Relaxed structures: R-3m RbSmO2(10-14) on Cmcm Ta3N5(001)

3 cells of RbSmO2(10-14) on 4 of Ta3N5(001), with [20-2-1] along [100]; the film is strained by +0.6% and −4.4% in the plane and +1.1% along its normal. The learned potential PET-MAD placed the film on the substrate, for up to three pairs of terminations. DFT then relaxed up to 6 Å on each side of the interface, with the rest of the substrate held and the rest of the film rigid, and the same atoms of each slab alone.

The interface (100 N, 42 O, 21 Rb, 21 Sm and 60 Ta atoms), relaxed in r2SCAN+rVV10:
244
Lattice="-7.7481 0 0 0 -10.2404 0 0 0 56" pbc="T T F"
N -5.814 -8.221 6.706
N -1.94 -8.221 6.706
N -3.877 -3.101 6.706
N -0.003 -3.101 6.706
Ta -3.877 -8.779 6.972
Ta -0.003 -8.779 6.972
Ta -5.814 -3.659 6.972
Ta -1.94 -3.659 6.972
N -5.813 -5.424 7.429
N -1.939 -5.424 7.429
N -3.876 -0.303 7.429
N -0.002 -0.303 7.429
Ta -5.812 -7 8.532
Ta -1.938 -7 8.532
Ta -3.875 -1.879 8.532
Ta -0.001 -1.879 8.532
N -3.875 -7.733 8.641
N -0.001 -7.733 8.641
N -5.812 -2.613 8.641
N -1.938 -2.613 8.641
N -5.809 -5.583 10.039
N -1.935 -5.583 10.039
N -7.746 -0.463 10.039
N -3.873 -0.463 10.039
N -5.812 -8.254 10.443
N -1.938 -8.254 10.443
N -3.875 -3.133 10.443
N -0.001 -3.133 10.443
Ta -7.745 -8.86 10.641
Ta -3.872 -8.86 10.641
Ta -5.809 -3.74 10.641
Ta -1.935 -3.74 10.641
Ta -5.811 -6.489 11.853
Ta -1.937 -6.489 11.853
Ta -3.874 -1.369 11.853
Ta 0 -1.369 11.853
N -3.874 -7.083 11.993
N 0 -7.083 11.993
N -5.811 -1.963 11.993
N -1.937 -1.963 11.993
N -3.874 -9.759 12.461
N 0 -9.759 12.461
N -5.811 -4.639 12.461
N -1.937 -4.639 12.461
Ta -3.874 -8.224 13.805
Ta 0 -8.224 13.805
N -5.811 -7.547 13.805
N -1.937 -7.547 13.805
Ta -5.811 -3.104 13.805
Ta -1.937 -3.104 13.805
N -3.874 -2.426 13.805
N 0 -2.426 13.805
N -3.874 -9.759 15.148
N 0 -9.759 15.148
N -5.811 -4.639 15.148
N -1.937 -4.639 15.148
N -3.874 -7.083 15.616
N 0 -7.083 15.616
N -5.811 -1.963 15.616
N -1.937 -1.963 15.616
Ta -5.811 -6.489 15.756
Ta -1.937 -6.489 15.756
Ta -3.874 -1.369 15.756
Ta 0 -1.369 15.756
Ta -3.874 -8.872 16.989
Ta 0 -8.872 16.989
Ta -5.811 -3.752 16.989
Ta -1.937 -3.752 16.989
N -5.811 -8.278 17.129
N -1.937 -8.278 17.129
N -3.874 -3.158 17.129
N 0 -3.158 17.129
N -5.811 -5.602 17.597
N -1.937 -5.602 17.597
N -3.874 -0.482 17.597
N 0 -0.482 17.597
N -3.874 -7.814 18.941
N 0 -7.814 18.941
Ta -5.811 -7.136 18.941
Ta -1.937 -7.136 18.941
N -5.811 -2.694 18.941
N -1.937 -2.694 18.941
Ta -3.874 -2.016 18.941
Ta 0 -2.016 18.941
N -5.811 -5.602 20.285
N -1.937 -5.602 20.285
N -3.874 -0.482 20.285
N 0 -0.482 20.285
N -5.811 -8.278 20.752
N -1.937 -8.278 20.752
N -3.874 -3.158 20.752
N 0 -3.158 20.752
Ta -3.874 -8.872 20.892
Ta 0 -8.872 20.892
Ta -5.811 -3.752 20.892
Ta -1.937 -3.752 20.892
Ta -5.811 -6.489 22.125
Ta -1.937 -6.489 22.125
Ta -3.874 -1.369 22.125
Ta 0 -1.369 22.125
N -3.874 -7.083 22.265
N 0 -7.083 22.265
N -5.811 -1.963 22.265
N -1.937 -1.963 22.265
N -3.874 -9.759 22.733
N 0 -9.759 22.733
N -5.811 -4.639 22.733
N -1.937 -4.639 22.733
Ta -3.874 -8.224 24.077
Ta 0 -8.224 24.077
N -5.811 -7.547 24.077
N -1.937 -7.547 24.077
Ta -5.811 -3.104 24.077
Ta -1.937 -3.104 24.077
N -3.874 -2.426 24.077
N 0 -2.426 24.077
N -3.874 -9.759 25.421
N 0 -9.759 25.421
N -5.811 -4.639 25.421
N -1.937 -4.639 25.421
N -3.874 -7.083 25.888
N 0 -7.083 25.888
N -5.811 -1.963 25.888
N -1.937 -1.963 25.888
Ta -5.811 -6.489 26.028
Ta -1.937 -6.489 26.028
Ta -3.874 -1.369 26.028
Ta 0 -1.369 26.028
Ta -5.822 -3.792 27.241
Ta -1.976 -3.661 27.161
Ta -3.865 -8.878 27.291
Ta -7.706 -8.823 27.255
N -3.921 -3.179 27.319
N -0.009 -3.166 27.302
N -5.777 -8.277 27.39
N -1.9 -8.173 27.436
N -0.058 -0.455 27.843
N -5.818 -5.631 27.923
N -3.877 -0.491 27.879
N -1.996 -5.451 28.14
N -2.002 -2.477 28.947
N -5.886 -2.719 29.092
Ta -0.094 -1.985 29.091
N -7.611 -7.996 29.316
N -3.84 -8.016 29.31
Ta -3.936 -2.095 29.268
Ta -5.739 -7.168 29.445
Ta -1.851 -7.48 29.528
Ta -2.115 -4.521 29.969
N -0.341 -3.782 30.476
N -3.807 -3.692 30.574
N -7.344 -0.869 30.629
Ta -6.154 -3.939 30.663
N -5.793 -5.783 30.797
N -4.101 -0.859 30.811
N -1.798 -8.99 30.908
N -1.969 -6.164 30.913
Ta -3.81 -9.282 31.04
Ta -7.507 -9.339 31.051
N -5.668 -8.494 31.12
O -6.292 -3.135 32.431
Rb -1.646 -1.53 32.409
O -7.3 -9.575 33.013
O -3.856 -9.488 33.04
Sm -5.159 -1.258 33.058
Rb -1.264 -4.628 33.222
Rb -1.611 -7.748 33.415
Sm -5.623 -7.909 33.53
Sm -5.063 -4.73 33.512
O -6.839 -6.117 33.755
O -3.714 -2.811 33.763
O -3.832 -6.489 33.878
O -5.236 -1.079 35.475
O -5.201 -4.524 35.846
Rb -7.665 -9.752 35.877
O -5.292 -8.088 35.9
Rb -7.591 -2.879 35.914
Sm -3.639 -2.837 36.03
Sm -3.691 -9.705 36.141
Rb -7.585 -6.291 36.228
Sm -3.694 -6.306 36.151
O -2.125 -4.578 36.325
O -2.154 -8.028 36.353
O -2.112 -1.135 36.367
O -3.538 -9.75 38.503
O -3.538 -6.337 38.503
O -3.538 -2.923 38.503
Rb -5.892 -7.973 38.722
Sm -2.019 -7.971 38.721
Rb -5.892 -4.559 38.722
Sm -2.019 -4.558 38.721
Rb -5.892 -1.146 38.722
Sm -2.019 -1.144 38.721
O -0.502 -9.608 38.944
O -0.502 -6.195 38.944
O -0.502 -2.781 38.944
O -1.871 -8.043 41.145
O -1.871 -4.63 41.145
O -1.871 -1.216 41.145
Rb -4.225 -9.679 41.364
Sm -0.352 -9.678 41.364
Rb -4.225 -6.266 41.364
Sm -0.352 -6.264 41.364
Rb -4.225 -2.852 41.364
Sm -0.352 -2.851 41.364
O -6.583 -7.902 41.586
O -6.583 -4.488 41.586
O -6.583 -1.075 41.586
O -0.205 -9.75 43.787
O -0.205 -6.337 43.787
O -0.205 -2.923 43.787
Sm -6.433 -7.971 44.006
Rb -2.558 -7.973 44.007
Sm -6.433 -4.558 44.006
Rb -2.558 -4.559 44.007
Sm -6.433 -1.144 44.006
Rb -2.558 -1.146 44.007
O -4.917 -9.608 44.228
O -4.917 -6.195 44.228
O -4.917 -2.781 44.228
O -6.333 -7.943 46.305
O -6.333 -4.53 46.305
O -6.333 -1.116 46.305
Rb -0.862 -9.652 46.559
Sm -4.849 -9.648 46.572
Sm -4.849 -6.234 46.572
Rb -0.862 -6.238 46.559
Sm -4.849 -2.821 46.572
Rb -0.862 -2.825 46.559
O -3.299 -7.944 46.765
O -3.299 -4.531 46.765
O -3.299 -1.117 46.765
O -4.677 -9.647 48.848
O -4.677 -6.233 48.848
O -4.677 -2.82 48.848
Sm -3.091 -7.942 48.946
Sm -3.091 -4.529 48.946
Sm -3.091 -1.115 48.946
O -1.687 -9.649 49.199
O -1.687 -6.236 49.199
O -1.687 -2.822 49.199
Rb -7.004 -7.941 49.462
Rb -7.004 -4.527 49.462
Rb -7.004 -1.114 49.462

The strained slab of R-3m RbSmO2(10-14) alone (42 O, 21 Rb and 21 Sm atoms), relaxed in r2SCAN+rVV10:
84
Lattice="-7.7481 0 0 0 -10.2404 0 0 0 30.24" pbc="T T F"
Rb -1.618 -8.084 6.946
Rb -1.618 -4.671 6.946
Rb -1.617 -1.257 6.942
O -7.022 -9.791 7.152
O -7.022 -6.377 7.152
O -7.022 -2.964 7.152
Sm -5.546 -8.084 7.385
Sm -5.546 -4.671 7.385
Sm -5.546 -1.257 7.384
O -3.911 -9.792 7.496
O -3.911 -6.378 7.496
O -3.911 -2.965 7.496
O -5.353 -8.084 9.626
O -5.353 -4.67 9.627
O -5.353 -1.257 9.626
Sm -3.721 -9.79 9.837
Sm -3.722 -6.377 9.837
Sm -3.721 -2.963 9.837
Rb -7.693 -9.788 9.877
Rb -7.693 -6.374 9.877
Rb -7.693 -2.96 9.877
O -2.193 -8.084 10.084
O -2.193 -4.67 10.084
O -2.193 -1.257 10.085
O -3.616 -9.835 12.264
O -3.616 -6.421 12.264
O -3.616 -3.008 12.264
Rb -5.97 -8.057 12.483
Sm -2.097 -8.056 12.482
Rb -5.97 -4.644 12.483
Sm -2.097 -4.643 12.482
Rb -5.97 -1.23 12.483
Sm -2.097 -1.229 12.482
O -0.581 -9.693 12.704
O -0.581 -6.28 12.704
O -0.581 -2.866 12.704
O -1.95 -8.128 14.906
O -1.95 -4.715 14.906
O -1.95 -1.301 14.906
Rb -4.303 -9.764 15.125
Sm -0.43 -9.763 15.125
Rb -4.303 -6.351 15.125
Sm -0.43 -6.349 15.125
Rb -4.303 -2.937 15.125
Sm -0.43 -2.936 15.125
O -6.662 -7.986 15.347
O -6.662 -4.573 15.347
O -6.662 -1.159 15.347
O -0.283 -9.835 17.548
O -0.283 -6.421 17.548
O -0.283 -3.008 17.548
Sm -6.511 -8.056 17.767
Rb -2.636 -8.057 17.768
Sm -6.511 -4.643 17.767
Rb -2.636 -4.644 17.768
Sm -6.511 -1.229 17.767
Rb -2.636 -1.23 17.768
O -4.995 -9.693 17.989
O -4.995 -6.28 17.989
O -4.995 -2.866 17.989
O -6.411 -8.028 20.065
O -6.411 -4.615 20.065
O -6.411 -1.201 20.065
Sm -4.928 -9.732 20.333
Rb -0.94 -9.737 20.32
Sm -4.928 -6.319 20.333
Rb -0.94 -6.323 20.32
Sm -4.928 -2.906 20.333
Rb -0.94 -2.91 20.32
O -3.377 -8.029 20.526
O -3.377 -4.616 20.526
O -3.377 -1.202 20.526
O -4.755 -9.732 22.609
O -4.755 -6.318 22.609
O -4.755 -2.905 22.609
Sm -3.17 -8.027 22.707
Sm -3.17 -4.614 22.707
Sm -3.17 -1.2 22.707
O -1.765 -9.734 22.96
O -1.765 -6.321 22.96
O -1.765 -2.907 22.96
Rb -7.082 -8.025 23.223
Rb -7.082 -4.612 23.223
Rb -7.082 -1.199 23.223
